Relaxed surfaces of Ti7Al4Cu (Pm)

Miller indices refer to the conventional cell with roughly a = 8.5 Å, b = 4.6 Å, c = 4.9 Å, beta = 90.2°. A slab's termination, or an adsorbate's site, needn't be the most stable one. Unless it was free, the lattice is the bulk crystal's, which may come from another functional.

A (311) slab (20 Al, 5 Cu and 35 Ti atoms, net moment 22.4 μB), relaxed in r2SCAN with the first 12 atoms held:
60
Lattice="6.6088 0 0 2.6836 13.3531 0 0 0 23.8639" pbc="T T F"
Ti 3.763 9.448 11.744
Al 8.615 11.662 11.731
Ti 4.232 0.509 11.782
Al 2.463 2.788 11.824
Ti 7.357 4.976 11.839
Cu 5.468 7.34 11.805
Ti 1.353 0.235 12.081
Ti 6.197 2.47 12.078
Ti 4.426 4.764 12.133
Al 2.726 6.888 12.098
Ti 7.585 9.095 12.087
Al 5.831 11.346 12.118
Al 5.461 3.366 7.349
Ti 3.872 5.615 7.419
Ti 0.707 1.254 7.464
Al 2.081 7.765 7.515
Ti 6.979 10.121 7.504
Ti 7.533 5.158 7.63
Ti 4.476 0.705 7.733
Al 2.808 3.039 7.682
Ti 5.896 7.449 7.69
Al 2.438 11.995 7.673
Cu 4.991 12.34 7.686
Ti 4.058 9.739 7.893
Ti 6.909 11.933 9.519
Al 2.436 0.826 9.567
Ti 0.745 3.011 9.612
Al 5.558 5.291 9.608
Cu 8.561 9.781 9.597
Ti 3.905 7.529 9.656
Ti 2.709 5.007 9.818
Al 6.279 0.486 9.923
Ti 4.503 2.714 9.922
Al 5.889 9.38 9.923
Ti 4.091 11.539 9.924
Ti 7.514 7.211 9.971
Al 5.914 0.309 13.925
Ti 7.22 6.987 13.904
Al 5.468 9.19 13.906
Ti 4.189 2.55 13.983
Cu 2.346 4.814 13.971
Ti 3.747 11.395 14.044
Ti 1.347 2.191 14.277
Al 6.255 4.389 14.28
Ti 4.473 6.577 14.306
Al 2.737 8.814 14.318
Ti 7.592 11.065 14.301
Ti 5.856 13.283 14.425
Cu 5.83 2.136 15.87
Ti 7.194 8.778 16.04
Ti 4.182 4.465 16.129
Al 2.328 6.584 16.12
Ti 3.801 13.346 16.11
Al 5.514 11.001 16.18
Al 3.233 1.857 16.45
Ti 1.342 3.883 16.397
Ti 4.497 8.346 16.393
Ti 7.61 12.954 16.369
Al 6.327 6.185 16.505
Ti 2.708 10.575 16.555

A (31-1) slab (20 Al, 5 Cu and 35 Ti atoms, net moment 21.9 μB), relaxed in r2SCAN with the first 12 atoms held:
60
Lattice="6.6088 0 0 -2.869 13.2222 0 0 0 23.9844" pbc="T T F"
Cu -0.696 9.505 11.774
Al 5.672 0.63 11.91
Ti 0.844 2.888 11.93
Al 2.556 5.127 11.872
Ti 4.321 7.35 11.907
Ti 1.079 11.661 11.898
Ti 1.39 7.666 12.086
Al 2.888 1.05 12.181
Ti 4.574 3.215 12.169
Ti -0.319 5.415 12.16
Al 3.171 9.846 12.191
Ti -1.707 12.04 12.21
Al 2.177 0.06 7.5
Ti 3.927 2.286 7.534
Ti 0.66 6.534 7.537
Al 2.32 8.813 7.458
Ti 4.167 10.976 7.529
Ti 5.977 0.402 7.722
Ti 1 2.736 7.708
Al 2.848 4.853 7.706
Cu 5.426 4.457 7.781
Ti 4.474 7.137 7.795
Al -0.302 9.228 7.751
Ti 1.435 11.457 7.89
Ti 0.849 4.833 9.641
Cu 2.384 7.017 9.595
Ti 3.981 0.382 9.724
Al 5.64 2.617 9.669
Ti 4.183 9.172 9.652
Al -0.716 11.372 9.675
Ti 1.078 0.781 9.949
Ti 2.869 2.964 9.915
Ti 4.486 5.292 9.924
Al -0.302 7.393 9.974
Ti 1.426 9.62 10
Al 3.191 11.819 9.974
Al -0.592 7.567 14.031
Cu 2.774 11.944 14.004
Ti 0.796 0.867 14.087
Al 2.535 3.117 14.108
Ti 4.312 5.317 14.124
Ti 1.136 9.763 14.169
Ti -1.675 10.166 14.304
Ti 4.69 1.335 14.425
Al -0.18 3.555 14.417
Ti 1.484 5.765 14.357
Al 0.115 12.334 14.398
Ti 3.251 7.942 14.472
Cu 2.527 1.309 16.001
Al 2.899 10.203 16.232
Ti -1.985 12.347 16.197
Ti 4.358 3.373 16.284
Al -0.57 5.706 16.293
Ti 1.235 7.829 16.303
Ti -1.548 8.361 16.445
Ti 1.875 12.852 16.472
Al -0.004 1.75 16.606
Ti 1.637 3.959 16.574
Al 3.386 6.046 16.615
Ti 0.128 10.568 16.647

A (100) slab (8 Al, 2 Cu and 14 Ti atoms, net moment 2.9 μB), relaxed in r2SCAN with the first 12 atoms held:
24
Lattice="4.547 0 0 0 4.796 0 0 0 31.0089" pbc="T T F"
Al 0 3.884 11.82
Cu 2.273 0.712 11.901
Ti 0 1.473 13.277
Ti 2.273 3.158 13.255
Al 2.273 0.737 14.715
Al 0 3.852 14.795
Ti 2.273 3.191 16.214
Ti 0 1.379 16.256
Ti 0 3.743 17.737
Al 2.273 0.754 17.758
Ti 2.273 3.186 19.221
Ti 0 1.303 19.301
Ti 2.273 3.368 7.443
Ti 0 1.385 7.505
Al 2.273 0.879 8.918
Ti 0 3.843 8.881
Ti 0 1.426 10.434
Ti 2.273 3.294 10.357
Cu 2.273 0.64 20.691
Al 0 3.736 20.671
Ti 0 1.299 22.146
Ti 2.273 3.163 22.171
Al 2.273 0.769 23.486
Al 0 3.661 23.536

A (301) slab (20 Al, 5 Cu and 35 Ti atoms, net moment 11.7 μB), relaxed in r2SCAN with the first 24 atoms held:
60
Lattice="4.547 0 0 0 17.008 0 0 0 25.6744" pbc="T T F"
Al 2.273 0.908 10.703
Ti 2.273 3.735 10.718
Cu 2.273 6.446 10.788
Ti 2.273 9.471 10.826
Al 2.273 12.251 10.809
Ti 2.273 15.136 10.761
Ti 0 14.814 12.349
Ti 0 0.653 12.352
Al 0 3.525 12.395
Ti 0 6.379 12.359
Al 0 9.195 12.372
Ti 0 11.915 12.412
Al 2.273 5.001 13.202
Ti 2.273 7.828 13.218
Ti 2.273 2.221 13.261
Cu 2.273 10.539 13.287
Ti 2.273 13.564 13.326
Al 2.273 16.345 13.309
Ti 0 1.899 14.848
Ti 0 4.746 14.852
Al 0 7.618 14.894
Ti 0 10.472 14.858
Al 0 13.289 14.871
Ti 0 16.009 14.911
Ti 0 6.551 7.343
Al 0 12.276 7.431
Ti 0 15.186 7.438
Al 0 0.914 7.471
Ti 0 3.728 7.634
Ti 0 9.439 7.584
Al 2.273 13.769 8.105
Ti 2.273 16.586 8.246
Cu 2.273 2.237 8.29
Al 2.273 8.027 8.279
Ti 2.273 10.959 8.337
Ti 2.273 5.248 8.361
Ti 0 13.576 9.831
Ti 0 2.323 9.852
Al 0 5.134 9.915
Ti 0 7.805 9.865
Ti 0 10.751 9.929
Al 0 16.453 9.913
Al 2.273 3.4 15.698
Al 2.273 9.077 15.672
Ti 2.273 11.918 15.737
Cu 2.273 14.686 15.723
Ti 2.273 0.563 15.821
Ti 2.273 6.272 15.779
Ti 0 3.295 17.255
Ti 0 9.047 17.287
Ti 0 14.718 17.275
Al 0 0.518 17.45
Ti 0 6.158 17.523
Al 0 11.877 17.472
Cu 2.273 1.985 17.864
Ti 2.273 10.444 18.126
Al 2.273 13.348 18.116
Ti 2.273 16.123 18.125
Ti 2.273 4.78 18.21
Al 2.273 7.681 18.165

A (201) slab (16 Al, 4 Cu and 28 Ti atoms, net moment 15.7 μB), relaxed in r2SCAN with the first 18 atoms held:
48
Lattice="4.547 0 0 0 13.1544 0 0 0 27.7354" pbc="T T F"
Al 0 11.015 11.714
Al 2.273 6.729 11.815
Ti 0 0.669 12.22
Ti 2.273 9.571 12.316
Al 0 3.432 12.768
Al 2.273 12.311 12.787
Ti 2.273 1.929 13.339
Ti 0 6.095 13.324
Ti 0 8.952 13.813
Cu 2.273 4.577 13.922
Ti 0 11.747 14.358
Ti 2.273 7.54 14.535
Al 0 1.405 14.945
Al 2.273 10.273 15.046
Ti 0 4.213 15.452
Ti 2.273 13.114 15.547
Al 2.273 2.701 16.018
Al 0 6.976 16
Ti 0 1.81 7.362
Ti 0 4.656 8.024
Ti 2.273 0.482 8.259
Al 2.273 3.181 8.437
Al 0 7.45 8.465
Ti 0 10.345 8.96
Ti 2.273 5.973 9.131
Al 2.273 8.775 9.391
Al 0 13.008 9.556
Ti 0 2.513 9.956
Ti 2.273 11.443 10.159
Ti 0 5.448 10.607
Cu 2.273 1.009 10.759
Ti 0 8.272 11.052
Ti 2.273 3.981 11.262
Ti 2.273 5.437 16.626
Ti 0 9.709 16.592
Cu 2.273 8.186 17.094
Ti 0 12.636 17.214
Ti 0 2.291 17.583
Ti 2.273 11.093 17.688
Al 2.273 0.802 18.206
Al 0 5.087 18.294
Ti 0 7.937 18.63
Ti 2.273 3.532 18.701
Al 2.273 6.428 19.217
Al 0 10.725 19.35
Ti 0 0.397 19.678
Ti 2.273 9.171 19.658
Cu 2.273 12.039 19.917
